Crystal record: Na2PbSb2 (Ibam)

Na2PbSb2 was modelled from Cs2SnSb2 (Ibam; itself a constructed crystal) by replacing Sn by Pb, then replacing Cs by Na.

We optimised the atoms and lattice with plane-wave r2SCAN, keeping the symmetry. For comparison we relaxed it with the hybrid HSE06 and PBEsol.

Computing times, on virtual CPUs of a shared AMD EPYC server
Method | k-points | One run
r2SCAN | 6×6×6 | 93 s on 1 CPU
PBEsol | 6×6×6 | 64 s on 1 CPU
r2SCAN+SOC | 6×6×6 | 67 s on 4 CPUs
HSE06 | 6×6×6 | 70 s on 12 CPUs
HISS | 6×6×6 | 46 s on 12 CPUs
One run is the wall time to compute the 10-atom cell from scratch, at fixed geometry with those k-points, plus any analysis of its bands, orbitals and charges, which differs between methods.

The cell's proportions changed by 27% as it relaxed. A machine-learned potential finds that this structure, once disturbed, distorts and gains at least 96 meV per atom. HSE06 tends to make a metal's bands too wide and its moments too large, so a GGA is often nearer to measurement. The density of states is a broadened average over interpolated bands, and can be 20% or more from the value at the Fermi level itself.

The crystal is orthorhombic (Ibam). Its primitive cell in POSCAR format:
Na2PbSb2
1.0
-3.9157 5.9846 3.7148
3.9157 -5.9846 3.7148
3.9157 5.9846 -3.7148
Pb Sb Na
2 4 4
Direct
0.75 0.75 0
0.25 0.25 0
0.6265 0.719 0.3455
0.3735 0.281 0.6545
0.8735 0.219 0.0925
0.1265 0.781 0.9074
0.8771 0.629 0.5062
0.1229 0.371 0.4938
0.6229 0.129 0.7519
0.3771 0.871 0.2481

At 0 K, r2SCAN finds it unstable, with imaginary vibration at the zone centre (down to 33i cm⁻¹).

Formation energy (eV/atom): r2SCAN gives −0.236, HSE06 gives −0.183, PBEsol gives −0.099
Volume per atom (Å³): r2SCAN gives 34.82, HSE06 gives 35.33, PBEsol gives 32.44
Density of states at E_F (states/eV per atom): r2SCAN gives 0.25, HSE06 gives 0.06, PBEsol gives 0.34
Highest phonon at Γ (cm⁻¹): r2SCAN gives 194, HSE06 gives 192, PBEsol gives 199

It has no band gap in r2SCAN, and the states at the Fermi level are mainly Sb p. It has none in HSE06 either.